Relaxed surfaces of Lu3RhO6 (R-3)

Miller indices refer to the conventional cell with roughly a = 9.2 Å, c = 10.8 Å. A slab's termination, or an adsorbate's site, needn't be the most stable one. Unless it was free, the lattice is the bulk crystal's, which may come from another functional.

A (21-34) slab (36 Lu, 72 O and 12 Rh atoms), relaxed in r2SCAN+rVV10:
120
Lattice="6.372 0 0 0.5931 20.4207 0 0 0 26.0758" pbc="T T F"
O 4.388 16.284 7.695
O 5.843 18.595 7.815
O 0.985 5.636 7.895
O 5.862 2.28 8.049
Lu 4.562 9.05 7.981
O 6.078 10.648 7.978
O 3.253 0.104 8.149
O 2.535 8.522 8.074
O 2.732 12.943 8.144
Lu 3.738 18.389 8.147
Rh 2.831 6.375 8.249
Rh 6.294 16.7 8.161
O 3.226 4.411 8.287
O 4.782 7.064 8.348
Lu 0.698 12.485 8.342
Lu 2.757 15.131 8.377
Lu 5.437 0.265 8.455
Lu 1.156 3.577 8.458
O 0.526 14.669 8.505
O 1.907 17.154 8.573
Lu 4.364 3.142 9.487
Lu 6.339 6.441 9.57
O 4.035 10.148 9.761
O 1.242 20.106 9.845
O 2.245 2.353 9.916
O 6.194 4.299 10.007
Lu 3.501 12.302 10.032
O 5.619 12.634 9.952
Rh 2.614 0.348 10.089
O 2.136 6.776 10.063
Lu 2.161 9.013 10.101
Rh 5.955 10.642 10.061
O 6.061 16.836 10.112
O 3.596 14.599 10.209
O 3.625 18.695 10.248
O 4.57 1 10.314
O 6.382 8.665 10.254
O 1.529 11.285 10.277
Lu 5.815 14.721 10.481
Lu 1.496 18.045 10.55
O 3.865 4.065 11.478
O 5.273 6.453 11.593
Lu 6.098 0.508 11.757
Lu 4.653 17.588 11.767
Lu 3.128 6.119 11.851
O 1.003 14.165 11.871
Rh 5.786 4.508 11.986
O 3.172 8.433 11.972
O 1.922 0.625 12.076
Lu 2.099 2.87 12.072
O 5.767 10.698 12.11
O 2.525 16.816 12.052
O 6.483 18.755 12.09
Lu 5.376 8.523 12.243
O 3.288 12.695 12.205
Rh 2.951 14.799 12.161
O 6.304 2.588 12.417
O 1.369 4.941 12.45
Lu 1.136 12.017 12.435
O 4.926 15.482 12.402
Lu 4.347 11.453 13.641
O 4.113 18.529 13.626
O 4.957 0.461 13.659
O 0.556 7.988 13.673
Lu 6.478 14.947 13.833
Rh 2.531 8.67 13.915
O 2.194 10.775 13.871
Lu 2.791 0.18 14.003
O 2.967 2.424 14
O 5.371 4.715 13.986
O 2.957 6.654 14.024
O 6.087 12.772 13.966
O 2.311 15.037 14.104
Rh 6.068 18.962 14.09
O 4.48 9.304 14.205
Lu 2.354 17.35 14.224
Lu 5.164 2.541 14.319
Lu 0.83 5.882 14.308
O 6.581 17.017 14.483
O 1.618 19.405 14.598
Lu 3.987 5.425 15.526
Lu 6.039 8.749 15.595
O 0.319 2.049 15.762
O 1.857 4.775 15.828
O 3.953 12.185 15.799
O 5.472 14.805 15.822
O 1.886 8.871 15.866
Rh 2.275 2.702 15.987
O 5.793 6.634 15.964
Lu 1.981 11.168 16.044
Rh 5.899 12.828 16.015
Lu 3.321 14.457 15.975
O 3.346 16.694 16.013
O 6.235 10.836 16.124
O 5.66 19.17 16.069
O 2.644 0.696 16.16
O 4.24 3.364 16.231
O 1.448 13.322 16.315
Lu 5.516 17.029 16.505
Lu 1.118 20.328 16.589
O 3.575 6.316 17.503
Lu 5.824 2.784 17.62
O 4.956 8.8 17.571
Lu 4.326 19.893 17.618
Lu 2.725 8.339 17.699
Lu 4.785 10.985 17.734
O 0.7 16.406 17.728
Rh 2.651 17.095 17.827
O 2.256 19.059 17.789
O 1.636 2.946 17.927
Lu 1.744 5.081 17.928
Rh 5.561 6.77 17.915
O 2.75 10.527 17.932
O 5.399 0.769 18.027
O 2.947 14.948 18.002
O 5.776 12.822 18.097
Lu 0.921 14.42 18.095
O 4.498 17.833 18.181
O 6.012 4.875 18.261
O 1.095 7.186 18.381

A (0001) slab (36 Lu, 72 O and 12 Rh atoms), relaxed in r2SCAN+rVV10:
120
Lattice="9.2186 0 0 0 15.9671 0 0 0 25.7504" pbc="T T F"
Rh 9.205 0.014 7.523
O 3.546 11.888 8.445
O 3.824 14.991 8.4
O 8.084 3.874 8.513
O 1.786 5.09 8.476
O 6.373 13.154 8.467
O 7.583 0.22 8.613
O 0.594 14.475 8.649
O 0.999 1.313 8.673
O 8.581 7.004 8.675
O 5.644 9.402 8.833
O 5.294 6.338 8.93
Lu 5.358 0.345 9.017
O 2.794 8.199 9.023
Lu 2.224 3.16 9.096
Lu 1.628 12.479 9.053
Lu 6.778 11.13 9.161
Lu 6.192 4.498 9.337
Rh 4.58 13.343 9.419
Rh 0.011 5.289 9.492
Lu 6.731 7.725 9.612
Lu 0.772 8.346 9.584
Lu 3.771 9.991 9.607
Lu 8.341 2.106 9.684
Lu 3.274 6.254 9.651
Lu 7.801 14.183 9.685
Lu 2.234 15.666 9.693
O 3.592 1.391 9.776
O 6.166 2.284 9.794
O 4.018 4.068 9.812
O 8.151 9.53 9.828
O 1.563 10.507 9.826
O 8.678 12.226 9.788
O 2.719 13.596 10.444
O 5.744 14.845 10.437
O 0.692 3.521 10.463
O 5.268 11.725 10.513
O 7.512 5.528 10.609
O 1.114 6.533 10.665
Rh 9.203 10.731 11.04
Rh 4.602 2.604 11.063
O 8.465 1.63 11.82
O 6.399 7.763 11.81
O 3.907 9.649 11.802
O 8.151 14.52 11.813
O 1.788 15.792 11.82
O 3.538 6.516 11.859
O 0.61 9.047 12.104
O 3.007 2.877 12.32
O 5.655 3.923 12.268
O 7.573 10.964 12.285
O 5.197 1.147 12.394
O 1.011 11.943 12.35
Lu 6.055 15.09 12.548
Lu 0.819 3.164 12.565
Lu 5.377 11.195 12.579
Lu 2.348 13.669 12.561
Lu 6.991 5.725 12.651
Lu 1.468 7.015 12.691
Rh 0 0 12.875
Rh 4.609 7.984 12.875
Lu 7.75 8.952 13.06
Lu 2.227 10.243 13.099
Lu 3.164 0.877 13.202
Lu 6.87 2.298 13.189
Lu 3.842 4.772 13.172
Lu 8.4 12.804 13.185
O 8.208 4.024 13.4
O 6.211 13.09 13.43
O 4.021 14.82 13.357
O 1.645 5.003 13.466
O 3.563 12.044 13.482
O 8.609 6.92 13.646
O 7.43 0.175 13.931
O 1.068 1.447 13.937
O 5.312 6.318 13.949
O 2.819 8.204 13.94
O 5.68 9.451 13.892
O 0.753 14.338 13.931
Rh 0.015 5.236 14.71
Rh 4.617 13.363 14.687
O 8.105 9.434 15.085
O 1.706 10.439 15.141
O 3.95 4.242 15.237
O 3.475 1.122 15.313
O 6.5 2.371 15.306
O 8.526 12.446 15.287
O 7.656 5.46 15.924
O 1.067 6.438 15.922
O 5.2 11.899 15.938
O 0.541 3.741 15.962
O 3.052 13.683 15.956
O 5.627 14.576 15.975
Lu 6.985 0.301 16.057
Lu 1.418 1.784 16.065
Lu 5.448 5.977 16.144
Lu 2.488 8.242 16.139
Lu 5.945 9.714 16.099
Lu 0.877 13.861 16.067
Lu 8.446 7.621 16.167
Rh 4.639 2.624 16.331
Rh 9.208 10.678 16.259
Lu 3.027 11.469 16.413
Lu 2.441 4.837 16.59
Lu 7.591 3.488 16.697
O 6.425 7.768 16.728
Lu 6.995 12.807 16.655
Lu 3.861 15.622 16.733
O 3.925 9.629 16.821
O 3.574 6.565 16.917
O 8.625 1.493 17.102
O 0.638 8.964 17.075
O 8.219 14.654 17.077
O 1.636 15.747 17.137
O 1.135 12.093 17.238
O 2.846 2.813 17.283
O 5.672 4.079 17.306
O 7.433 10.877 17.274
O 5.394 0.977 17.35
Rh 0.013 15.954 18.227

A (21-31) slab (24 Lu, 48 O and 8 Rh atoms), relaxed in r2SCAN+rVV10 with the first 32 atoms held:
80
Lattice="6.372 0 0 -0.8896 13.9521 0 0 0 26.7168" pbc="T T F"
Lu 3.126 4.967 11.323
Lu 0.861 7.477 11.324
Rh 2.889 1.098 11.482
Lu 4.028 8.671 11.64
Lu 1.763 11.18 11.641
Lu 4.87 13.407 11.785
O -0.39 11.492 11.927
O 2.655 13.124 11.957
O 0.931 0.916 12.184
O 1.35 5.654 12.444
O 1.906 9.063 12.356
O 5.414 7.221 12.568
Rh 5.779 5.241 12.932
O 6.144 3.261 13.296
O 3.836 4.827 13.421
O 3.279 1.419 13.509
O 4.255 9.566 13.681
O 1.641 11.309 13.907
O 4.686 12.941 13.937
Lu -0.574 11.026 14.08
Lu 1.158 1.811 14.224
Lu 2.533 13.253 14.223
Rh 2.296 9.384 14.382
Lu 4.325 3.005 14.54
Lu 2.059 5.515 14.541
Lu 5.167 7.741 14.685
O -0.093 5.827 14.828
O 2.951 7.458 14.857
O 0.338 9.202 15.084
O 2.203 3.397 15.256
O 0.757 13.941 15.344
O 5.71 1.555 15.469
O 3.908 2.05 7.719
O 2.548 12.595 7.77
O 4.644 7.006 8.006
O 1.978 8.721 8.049
O 5.109 10.35 8.057
Lu -0.207 8.456 8.323
Lu 2.99 10.569 8.41
Lu 0.604 12.946 8.518
Rh 2.716 6.874 8.654
Lu 4.344 0.382 8.764
Lu 2.393 2.964 8.795
O 0.302 3.331 8.947
Lu 5.502 5.126 8.915
O 3.294 4.89 9.074
O 0.695 6.61 9.29
O 2.311 0.645 9.524
O 1.062 11.238 9.558
O 5.079 12.932 9.576
Rh 5.481 10.914 10.003
O -0.518 8.948 10.383
O 3.54 10.492 10.486
O 2.984 7.078 10.644
O 4.838 1.288 10.762
O 2.272 3.007 10.989
O 5.287 4.68 11.002
Lu 0.022 2.753 11.116
Rh 5.181 13.533 15.838
O 5.551 11.579 16.161
O 2.719 9.717 16.342
O 3.261 13.108 16.287
O 4.502 3.845 16.553
O 1.915 5.624 16.779
O 4.846 7.207 16.826
Lu -0.287 5.223 17.08
Lu 2.76 7.598 17.074
Rh 2.52 3.597 17.188
Lu 0.615 10.253 17.203
Lu 3.768 11.207 17.416
Lu 1.388 13.81 17.419
Lu 5.432 1.95 17.539
O 3.23 1.764 17.744
O 0.152 0.116 17.765
O 0.607 3.365 17.776
O 1.779 11.804 18.085
O 5.141 9.73 18.177
O 1.189 8.481 18.304
Rh 5.773 7.741 18.503
O 5.52 6.013 19.019

A (11-23) slab (24 Lu, 48 O and 8 Rh atoms), relaxed in r2SCAN+rVV10 with the first 31 atoms held:
80
Lattice="6.372 0 0 0.2965 14.5079 0 0 0 26.1777" pbc="T T F"
O 5.71 3.487 11.144
O 5.576 13.729 11.324
O 3.248 1.206 11.449
Lu 1.158 4.738 11.364
O 4.132 11.351 11.566
Lu 3.423 13.452 11.644
Lu 5.463 1.386 11.727
Rh 6.075 11.852 11.965
Lu 6.391 7.809 12.203
Lu 2.356 10.251 12.286
O 1.647 12.352 12.364
O 2.234 7.99 12.481
Lu 4.325 4.457 12.566
O 0.203 9.974 12.606
O 6.144 5.708 12.786
O 2.203 3.753 12.979
O 0.634 1.03 13.198
Rh 2.593 1.737 13.36
O 4.552 2.444 13.521
O 3.279 14.229 13.74
O 5.71 12.273 13.933
O 5.279 8.008 14.113
O 3.248 9.992 14.238
Lu 1.158 13.525 14.153
O 3.836 5.63 14.355
Lu 3.126 7.731 14.433
Lu 5.463 10.173 14.516
Rh 5.779 6.13 14.754
Lu 6.095 2.088 14.993
Lu 2.059 4.53 15.075
O 1.35 6.631 15.154
O 1.203 12.457 7.841
O 3.351 11.032 8.064
O 6.007 9.157 8.35
Rh 3.102 12.891 8.45
Lu 1.274 10.458 8.611
O 5.501 5.051 8.653
O 3.488 6.985 8.686
O 4.364 14.299 8.713
O 4.071 2.775 8.851
Lu 3.385 4.833 8.942
Lu 5.645 7.174 8.983
Rh 5.981 3.186 9.22
Lu 6.404 13.636 9.264
Lu 2.5 1.475 9.495
O 1.621 3.602 9.561
Lu 4.532 10.169 9.665
O 0.2 1.283 9.778
O 2.183 13.841 9.907
O 6.319 11.467 9.994
O 2.431 9.478 10.209
O 0.896 6.745 10.435
Rh 2.855 7.472 10.571
O 4.811 8.167 10.757
O 3.277 5.449 11.006
O 1.91 2.209 15.247
Lu 4.345 13.212 15.339
O 6.245 4.23 15.376
O 5.824 0.017 15.615
O 2.212 12.62 15.788
O 0.685 9.845 15.981
Rh 2.627 10.582 16.128
O 4.596 11.246 16.326
O 3.02 8.625 16.438
O 3.005 4.052 16.932
O 5.407 6.524 16.886
O 5.104 2.265 17.032
Lu 2.835 1.844 17.074
Lu 5.001 4.408 17.072
Lu 0.957 7.803 17.133
O 3.989 14.34 17.21
Rh 5.686 0.316 17.557
Lu 6.268 10.864 17.717
Lu 2.179 13.166 17.838
O 1.223 0.811 17.956
Lu 4.08 7.839 18.004
O 2.062 11.039 18.061
O 6.442 12.995 18.151
O 5.855 8.934 18.416
O 2.276 7.001 18.488
